Relaxed crystal structures

Mg7VO8 (Fm-3m), relaxed in r2SCAN:
{"group": "Fm-3m", "cell": {"a": 8.443}, "sites": [["V", "4a", 0, 0, 0], ["Mg", "4b", 0.5, 0.5, 0.5], ["Mg", "24d", 0, 0.25, 0.25], ["O", "8c", 0.25, 0.25, 0.25], ["O", "24e", 0.2536, 0, 0]]}

Mg26TiO27 (Fm-3m), relaxed in r2SCAN:
{"group": "Fm-3m", "cell": {"a": 12.645}, "sites": [["Mg", "24e", 0.3339, 0, 0], ["Mg", "32f", 0.3334, 0.3334, 0.3334], ["Mg", "48h", 0, 0.1672, 0.1672], ["Ti", "4a", 0, 0, 0], ["O", "4b", 0.5, 0.5, 0.5], ["O", "24e", 0.171, 0, 0], ["O", "32f", 0.1666, 0.1666, 0.1666], ["O", "48i", 0.5, 0.1667, 0.1667]]}

MgVO2 (R-3m), relaxed in HSEsol:
{"group": "R-3m", "cell": {"a": 2.95, "c": 14.835}, "sites": [["V", "3a", 0, 0, 0], ["Mg", "3b", 0, 0, 0.5], ["O", "6c", 0, 0, 0.2463]]}

Mg5V4O9 (P-31m), relaxed in r2SCAN:
{"group": "P-31m", "cell": {"a": 5.166, "c": 14.884}, "sites": [["Mg", "1a", 0, 0, 0], ["V", "2c", "1/3", "2/3", 0], ["O", "6k", 0.6748, 0, 0.0829], ["V", "6k", 0.3366, 0, 0.1696], ["O", "2e", 0, 0, 0.2568], ["O", "4h", "1/3", "2/3", 0.2579], ["Mg", "6k", 0.6671, 0, 0.337], ["O", "6k", 0.3332, 0, 0.4185], ["Mg", "1b", 0, 0, 0.5], ["Mg", "2d", "1/3", "2/3", 0.5]]}

Mg19TiO20 (Cmmm), relaxed in r2SCAN:
{"group": "Cmmm", "cell": {"a": 11.952, "b": 8.431, "c": 14.859}, "sites": [["Ti", "4k", 0, 0, 0.0891], ["Mg", "4l", 0, 0.5, 0.1001], ["Mg", "8o", 0.2525, 0, 0.1015], ["Mg", "4k", 0, 0, 0.2985], ["Mg", "4l", 0, 0.5, 0.3001], ["Mg", "8o", 0.2504, 0, 0.3006], ["Mg", "2d", 0, 0, 0.5], ["Mg", "2c", 0.5, 0, 0.5], ["Mg", "4h", 0.25, 0, 0.5], ["Mg", "8p", 0.1267, 0.2527, 0], ["Mg", "16r", 0.1251, 0.2491, 0.2007], ["Mg", "16r", 0.1249, 0.2496, 0.4002], ["O", "8n", 0, 0.2535, 0.0999], ["O", "8m", 0.25, 0.25, 0.1009], ["O", "8n", 0, 0.2495, 0.2999], ["O", "8m", 0.25, 0.25, 0.3005], ["O", "4j", 0, 0.25, 0.5], ["O", "4f", 0.25, 0.25, 0.5], ["O", "4g", 0.1391, 0, 0], ["O", "4g", 0.3764, 0, 0], ["O", "8o", 0.1273, 0, 0.2006], ["O", "8o", 0.3757, 0, 0.2005], ["O", "8o", 0.125, 0, 0.4001], ["O", "8o", 0.3752, 0, 0.4001]]}

MgVO2 (P2/m), relaxed in r2SCAN:
{"group": "P2/m", "cell": {"a": 5.201, "b": 2.949, "c": 12.56, "beta": 97.36}, "sites": [["Mg", "1a", 0, 0, 0], ["V", "1e", 0.5, 0.5, 0], ["O", "2m", 0.7087, 0, 0.0998], ["O", "2n", 0.1937, 0.5, 0.0968], ["V", "2m", 0.4051, 0, 0.2002], ["V", "2n", 0.9064, 0.5, 0.2041], ["O", "2m", 0.1097, 0, 0.3076], ["O", "2n", 0.607, 0.5, 0.3071], ["Mg", "2m", 0.8036, 0, 0.4026], ["Mg", "2n", 0.3045, 0.5, 0.4024], ["O", "1g", 0.5, 0, 0.5], ["O", "1f", 0, 0.5, 0.5]]}

Mg4V5O9 (P-31m), relaxed in r2SCAN:
{"group": "P-31m", "cell": {"a": 5.17, "c": 14.955}, "sites": [["Mg", "1a", 0, 0, 0], ["V", "2c", "1/3", "2/3", 0], ["O", "6k", 0.6749, 0, 0.0825], ["V", "6k", 0.3367, 0, 0.1686], ["O", "2e", 0, 0, 0.2548], ["O", "4h", "1/3", "2/3", 0.2567], ["Mg", "6k", 0.6667, 0, 0.3352], ["O", "6k", 0.3271, 0, 0.415], ["Mg", "1b", 0, 0, 0.5], ["V", "2d", "1/3", "2/3", 0.5]]}

Mg11V10O21 (Cm), relaxed in r2SCAN:
{"group": "Cm", "cell": {"a": 5.174, "b": 8.935, "c": 17.476, "beta": 95.77}, "sites": [["Mg", "2a", 0, 0, 0], ["V", "4b", 0.0006, 0.3329, 0], ["O", "2a", 0.3471, 0, 0.0712], ["O", "4b", 0.3588, 0.3377, 0.0709], ["V", "2a", 0.7076, 0, 0.1447], ["V", "4b", 0.7104, 0.3309, 0.1453], ["O", "2a", 0.0679, 0, 0.2193], ["O", "4b", 0.069, 0.334, 0.221], ["Mg", "2a", 0.4252, 0, 0.2885], ["Mg", "4b", 0.4252, 0.3334, 0.2886], ["O", "2a", 0.7884, 0, 0.3573], ["O", "4b", 0.7788, 0.3364, 0.3572], ["Mg", "2a", 0.14, 0, 0.4303], ["V", "4b", 0.1399, 0.3335, 0.4303], ["O", "2a", 0.4917, 0, 0.5035], ["O", "4b", 0.501, 0.3363, 0.5034], ["Mg", "2a", 0.8541, 0, 0.572], ["Mg", "4b", 0.8548, 0.3331, 0.572], ["O", "2a", 0.2118, 0, 0.6424], ["O", "4b", 0.2117, 0.3334, 0.6415], ["Mg", "2a", 0.5692, 0, 0.7115], ["Mg", "4b", 0.5688, 0.3336, 0.7116], ["O", "2a", 0.9239, 0, 0.7803], ["O", "4b", 0.9261, 0.3322, 0.7793], ["V", "2a", 0.2876, 0, 0.8542], ["V", "4b", 0.2817, 0.3321, 0.8552], ["O", "2a", 0.6512, 0, 0.9291], ["O", "4b", 0.6387, 0.3373, 0.929]]}

Mg11V10O21 (C2/m), relaxed in r2SCAN:
{"group": "C2/m", "cell": {"a": 9.431, "b": 4.271, "c": 20.244, "beta": 98.45}, "sites": [["Mg", "2a", 0, 0, 0], ["Mg", "4i", 0.7139, 0, 0.0473], ["V", "4i", 0.4309, 0, 0.096], ["V", "4i", 0.145, 0, 0.1418], ["Mg", "4i", 0.8589, 0, 0.1904], ["Mg", "4i", 0.573, 0, 0.238], ["V", "4i", 0.2869, 0, 0.2859], ["V", "4i", 0.0012, 0, 0.3331], ["Mg", "4i", 0.715, 0, 0.3809], ["Mg", "4i", 0.429, 0, 0.4285], ["V", "4i", 0.1429, 0, 0.4763], ["O", "2b", 0, 0.5, 0], ["O", "4i", 0.2116, 0, 0.0449], ["O", "4i", 0.9244, 0, 0.0941], ["O", "4i", 0.6504, 0, 0.1439], ["O", "4i", 0.3641, 0, 0.192], ["O", "4i", 0.0678, 0, 0.2364], ["O", "4i", 0.7814, 0, 0.2844], ["O", "4i", 0.5067, 0, 0.3345], ["O", "4i", 0.2205, 0, 0.3823], ["O", "4i", 0.9236, 0, 0.4272], ["O", "4i", 0.6374, 0, 0.4749]]}

Mg11V10O21 (P-3m1), relaxed in r2SCAN:
{"group": "P-3m1", "cell": {"a": 2.975, "c": 52.388}, "sites": [["O", "1a", 0, 0, 0], ["Mg", "2d", "1/3", "2/3", 0.0232], ["O", "2d", "1/3", "2/3", 0.9542], ["V", "2c", 0, 0, 0.0708], ["O", "2d", "1/3", "2/3", 0.0959], ["Mg", "2d", "1/3", "2/3", 0.8815], ["O", "2c", 0, 0, 0.1412], ["V", "2d", "1/3", "2/3", 0.1662], ["O", "2d", "1/3", "2/3", 0.8087], ["Mg", "2c", 0, 0, 0.2139], ["O", "2d", "1/3", "2/3", 0.2365], ["V", "2d", "1/3", "2/3", 0.7384], ["O", "2c", 0, 0, 0.2866], ["Mg", "2d", "1/3", "2/3", 0.3093], ["O", "2d", "1/3", "2/3", 0.6681], ["V", "2c", 0, 0, 0.3569], ["O", "2d", "1/3", "2/3", 0.382], ["Mg", "2d", "1/3", "2/3", 0.5954], ["O", "2c", 0, 0, 0.4273], ["V", "2d", "1/3", "2/3", 0.4523], ["O", "2d", "1/3", "2/3", 0.5226], ["Mg", "1b", 0, 0, 0.5]]}
